Relaxed structures: Im-3m Li(100) on Fm-3m InTe(100)

8 cells of Li(100) on 5 of InTe(100), with [011] along [01-3]; the film is strained by −0.3% and −0.3% in the plane and +0.6% along its normal. The learned potential PET-MAD placed the film on the substrate, for up to three pairs of terminations. DFT then relaxed up to 6 Å on each side of the interface, with the rest of the substrate held and the rest of the film rigid, and the same atoms of each slab alone.

The interface (In20Li56Te20), relaxed in r2SCAN+rVV10:
96
Lattice="4.3823 8.7645 0 -8.7645 4.3823 0 0 0 35.84" pbc="T T F"
Te -4.385 4.377 7.064
Te -0.003 4.377 7.064
Te -4.385 8.76 7.064
Te -0.003 8.76 7.064
Te 4.38 8.76 7.064
In -2.194 2.183 7.349
In -6.577 6.565 7.349
In -2.194 6.565 7.349
In 2.188 6.565 7.349
In -2.194 10.947 7.349
In -4.381 4.377 10.177
In 0.001 4.377 10.177
In -4.381 8.759 10.177
In 0.001 8.759 10.177
In -4.381 13.142 10.177
Te -2.191 2.188 10.361
Te -6.574 6.57 10.361
Te -2.191 6.57 10.361
Te 2.191 6.57 10.361
Te -2.191 10.952 10.361
In -2.181 6.595 13.428
Te 0.009 0.018 13.509
In -2.198 2.211 13.476
Te -4.372 4.42 13.514
Te -0.007 4.4 13.522
In -6.563 6.607 13.459
In 2.196 6.574 13.47
Te -4.357 8.786 13.521
Te 0.013 8.768 13.537
In -2.164 10.97 13.461
In -8.752 4.402 16.376
In -4.444 4.399 16.448
In 0.018 4.332 16.459
Te -2.179 6.602 16.541
In 0.09 8.795 16.48
In -4.376 8.863 16.458
Te -6.521 6.637 16.638
Te -2.134 10.943 16.642
Te -2.211 2.254 16.683
Te 2.172 6.561 16.663
Li 0.136 2.096 18.321
Li -6.666 4.315 18.31
Li -2.436 4.526 18.321
Li -0.092 6.353 18.326
Li -4.283 6.836 18.317
Li -1.954 8.698 18.332
Li 2.332 8.872 18.34
Li -4.434 11.082 18.321
Li -4.374 2.209 19.012
Li 2.195 4.403 18.997
Li -1.125 3.322 20.415
Li -5.342 5.426 20.443
Li 0.906 7.813 20.444
Li -3.439 9.654 20.461
Li -0.005 0.007 20.584
Li -2.215 6.576 20.551
Li 3.105 6.439 21.831
Li -7.564 6.732 21.819
Li -2.057 11.894 21.797
Li -2.35 1.196 21.909
Li -3.363 4.218 21.94
Li 0.135 5.39 21.854
Li -4.57 7.694 21.98
Li -1.093 8.924 21.952
Li -1.129 3.279 23.812
Li 2.157 4.374 23.812
Li -5.512 5.47 23.812
Li -2.225 6.566 23.812
Li 1.062 7.661 23.812
Li 4.348 8.757 23.812
Li -3.32 9.852 23.812
Li -0.034 10.948 23.812
Li 1.06 2.187 25.506
Li -3.322 4.378 25.506
Li -0.036 5.474 25.506
Li 3.251 6.569 25.506
Li -4.418 7.665 25.506
Li -1.131 8.761 25.506
Li 2.156 9.856 25.506
Li -2.227 12.047 25.506
Li -1.131 3.289 27.193
Li 2.156 4.385 27.193
Li -5.513 5.48 27.193
Li -2.227 6.576 27.193
Li 1.06 7.672 27.193
Li 4.347 8.767 27.193
Li -3.322 9.863 27.193
Li -0.036 10.958 27.193
Li 1.057 2.196 29.051
Li -3.325 4.387 29.051
Li -0.039 5.483 29.051
Li 3.248 6.578 29.051
Li -4.421 7.674 29.051
Li -1.134 8.769 29.051
Li 2.153 9.865 29.051
Li -2.23 12.056 29.051

The strained slab of Im-3m Li(100) alone (Li56), relaxed in r2SCAN+rVV10:
56
Lattice="4.3823 8.7645 0 -8.7645 4.3823 0 0 0 24" pbc="T T F"
Li 1.08 2.187 6.575
Li -3.302 4.378 6.575
Li -0.015 5.473 6.575
Li 3.271 6.569 6.575
Li -4.398 7.664 6.575
Li -1.111 8.76 6.575
Li 2.176 9.856 6.575
Li -2.207 12.047 6.575
Li -1.11 3.28 8.448
Li 2.176 4.376 8.448
Li -5.493 5.472 8.448
Li -2.206 6.567 8.448
Li 1.081 7.663 8.448
Li 4.368 8.758 8.448
Li -3.302 9.854 8.448
Li -0.015 10.949 8.448
Li 1.081 2.182 10.212
Li -3.301 4.374 10.212
Li -0.014 5.469 10.212
Li 3.273 6.565 10.212
Li -4.396 7.66 10.212
Li -1.11 8.756 10.212
Li 2.177 9.851 10.212
Li -2.205 12.043 10.212
Li -1.109 3.276 12.001
Li 2.178 4.372 12.001
Li -5.492 5.467 12.001
Li -2.205 6.563 12.001
Li 1.082 7.658 12.001
Li 4.369 8.754 12.001
Li -3.3 9.849 12.001
Li -0.014 10.945 12.001
Li 1.08 2.184 13.694
Li -3.302 4.375 13.694
Li -0.015 5.471 13.694
Li 3.271 6.567 13.694
Li -4.398 7.662 13.694
Li -1.111 8.758 13.694
Li 2.176 9.853 13.694
Li -2.207 12.044 13.694
Li -1.111 3.286 15.382
Li 2.176 4.382 15.382
Li -5.493 5.478 15.382
Li -2.207 6.573 15.382
Li 1.08 7.669 15.382
Li 4.367 8.764 15.382
Li -3.302 9.86 15.382
Li -0.016 10.955 15.382
Li 1.077 2.193 17.239
Li -3.305 4.384 17.239
Li -0.018 5.48 17.239
Li 3.268 6.575 17.239
Li -4.401 7.671 17.239
Li -1.114 8.767 17.239
Li 2.173 9.862 17.239
Li -2.209 12.053 17.239
